Relaxed surfaces of SrPd2 (Fd-3m)

Miller indices refer to the conventional cell with roughly a = 7.8 Å. A slab's termination, or an adsorbate's site, needn't be the most stable one. Unless it was free, the lattice is the bulk crystal's, which may come from another functional.

A (111) slab (16 Pd and 8 Sr atoms), relaxed in RPBE:
24
Lattice="5.6811 0 0 0 9.8399 0 0 0 24.6772" pbc="T T F"
Pd 4.261 2.4 7.815
Sr 1.42 3.878 8.203
Sr 4.261 9.134 8.308
Pd 4.261 4.12 9.997
Pd 0.005 6.578 10.008
Pd 2.836 6.578 10.008
Pd 0.006 1.614 10.07
Pd 2.834 1.614 10.07
Pd 1.42 9.004 10.062
Sr 1.42 4.11 11.75
Sr 4.261 9.009 11.806
Pd 4.261 5.724 12.301
Pd 1.42 0.836 12.376
Sr 4.261 2.45 12.928
Sr 1.42 7.391 12.872
Pd 2.847 4.946 14.607
Pd 5.675 4.946 14.607
Pd 4.261 7.396 14.615
Pd 1.42 2.44 14.68
Pd 2.845 9.822 14.67
Pd 5.676 9.822 14.67
Sr 1.42 7.266 16.369
Sr 4.261 2.682 16.474
Pd 1.42 4.16 16.862

A (111) slab with C added as an adsorbate (1 C, 32 Pd and 16 Sr atoms), relaxed in RPBE with the first 26 atoms held:
49
Lattice="5.6811 9.8399 0 -5.6811 9.8399 0 0 0 24.6772" pbc="T T F"
Pd -1.42 12.24 6.565
Pd 4.261 12.24 6.565
Sr 1.42 3.878 6.953
Sr 1.42 13.718 6.953
Sr -1.42 9.134 7.058
Sr 4.261 9.134 7.058
Pd -1.42 4.12 8.747
Pd -1.42 13.96 8.747
Pd 0.006 1.614 8.82
Pd -2.845 6.578 8.758
Pd 0.005 6.578 8.758
Pd 2.836 6.578 8.758
Pd -4.261 9.004 8.812
Pd 1.42 9.004 8.812
Pd -2.847 11.454 8.82
Pd 0.006 11.454 8.82
Pd 2.834 11.454 8.82
Pd 0.005 16.418 8.758
Sr 1.42 4.11 10.5
Sr 1.42 13.95 10.5
Sr -1.42 9.009 10.556
Sr 4.261 9.009 10.556
Pd -1.42 5.724 11.051
Pd -4.261 10.676 11.126
Pd 1.42 10.676 11.126
Pd -1.42 15.564 11.051
Sr -4.238 7.374 11.626
Sr 1.398 7.374 11.626
Sr -1.42 2.476 11.681
Sr -1.42 12.297 11.672
Pd -2.83 4.938 13.362
Pd -0.009 4.938 13.362
Pd 2.835 4.928 13.361
Pd -1.42 7.387 13.379
Pd -2.806 9.823 13.419
Pd -0.034 9.823 13.419
Pd -4.244 12.304 13.426
Pd 1.405 12.303 13.426
Pd 0.006 14.768 13.361
Pd -1.42 17.136 13.438
Pd -5.577 9.883 13.525
Pd 2.737 9.882 13.524
C 4.261 9.016 14.311
Sr -4.163 7.229 15.17
Sr 1.321 7.231 15.169
Sr -1.418 12.486 15.216
Sr -1.418 2.721 15.278
Pd 1.413 4.152 15.621
Pd 1.43 13.992 15.621

A (111) slab with O added as an adsorbate (1 O, 32 Pd and 16 Sr atoms), relaxed in RPBE with the first 26 atoms held:
49
Lattice="5.6811 9.8399 0 -5.6811 9.8399 0 0 0 24.6772" pbc="T T F"
Pd -1.42 12.24 6.565
Pd 4.261 12.24 6.565
Sr 1.42 3.878 6.953
Sr 1.42 13.718 6.953
Sr -1.42 9.134 7.058
Sr 4.261 9.134 7.058
Pd -1.42 4.12 8.747
Pd -1.42 13.96 8.747
Pd 0.006 1.614 8.82
Pd -2.845 6.578 8.758
Pd 0.005 6.578 8.758
Pd 2.836 6.578 8.758
Pd -4.261 9.004 8.812
Pd 1.42 9.004 8.812
Pd -2.847 11.454 8.82
Pd 0.006 11.454 8.82
Pd 2.834 11.454 8.82
Pd 0.005 16.418 8.758
Sr 1.42 4.11 10.5
Sr 1.42 13.95 10.5
Sr -1.42 9.009 10.556
Sr 4.261 9.009 10.556
Pd -1.42 5.724 11.051
Pd -4.261 10.676 11.126
Pd 1.42 10.676 11.126
Pd -1.42 15.564 11.051
Sr -1.42 2.465 11.668
Sr -4.219 7.402 11.805
Sr 1.379 7.402 11.805
Sr -1.42 12.271 12.059
Pd 4.261 7.427 13.213
Pd -2.813 4.948 13.326
Pd -0.027 4.948 13.326
Pd 2.809 4.963 13.34
Pd -1.42 7.392 13.324
Pd 0.031 14.803 13.34
Pd 1.371 2.447 13.435
Pd -2.872 9.79 13.386
Pd 0.031 9.79 13.386
Pd 2.87 9.854 13.424
Pd 5.652 9.854 13.424
Pd 1.47 12.287 13.435
Sr -1.42 2.583 15.182
Pd 1.275 4.189 15.581
Sr 2.308 7.272 15.569
Pd 1.565 14.029 15.581
Sr 0.532 17.112 15.569
Sr -1.42 14.051 16.064
O -1.42 16.33 16.532

A (111) slab (32 Pd and 16 Sr atoms), relaxed in RPBE with the first 26 atoms held:
48
Lattice="5.6811 9.8399 0 -5.6811 9.8399 0 0 0 24.6772" pbc="T T F"
Pd -1.42 12.24 6.565
Pd 4.261 12.24 6.565
Sr 1.42 3.878 6.953
Sr 1.42 13.718 6.953
Sr -1.42 9.134 7.058
Sr 4.261 9.134 7.058
Pd -1.42 4.12 8.747
Pd -1.42 13.96 8.747
Pd 0.006 1.614 8.82
Pd -2.845 6.578 8.758
Pd 0.005 6.578 8.758
Pd 2.836 6.578 8.758
Pd -4.261 9.004 8.812
Pd 1.42 9.004 8.812
Pd -2.847 11.454 8.82
Pd 0.006 11.454 8.82
Pd 2.834 11.454 8.82
Pd 0.005 16.418 8.758
Sr 1.42 4.11 10.5
Sr 1.42 13.95 10.5
Sr -1.42 9.009 10.556
Sr 4.261 9.009 10.556
Pd -1.42 5.724 11.051
Pd -4.261 10.676 11.126
Pd 1.42 10.676 11.126
Pd -1.42 15.564 11.051
Sr -4.261 7.39 11.627
Sr 1.421 7.39 11.627
Sr -1.42 12.291 11.679
Sr 4.261 12.291 11.681
Pd -2.835 4.948 13.36
Pd -0.006 4.948 13.36
Pd 2.845 4.947 13.357
Pd -1.42 7.397 13.372
Pd 4.261 7.395 13.374
Pd -2.836 9.824 13.425
Pd -0.004 9.824 13.425
Pd 2.846 9.823 13.427
Pd -4.264 12.283 13.43
Pd 1.424 12.283 13.43
Pd -0.005 14.787 13.357
Pd -0.005 19.663 13.427
Sr 1.42 7.262 15.129
Sr 1.42 17.102 15.129
Sr -1.42 2.686 15.233
Sr -1.42 12.511 15.227
Pd 1.421 4.161 15.618
Pd 1.419 14.001 15.618
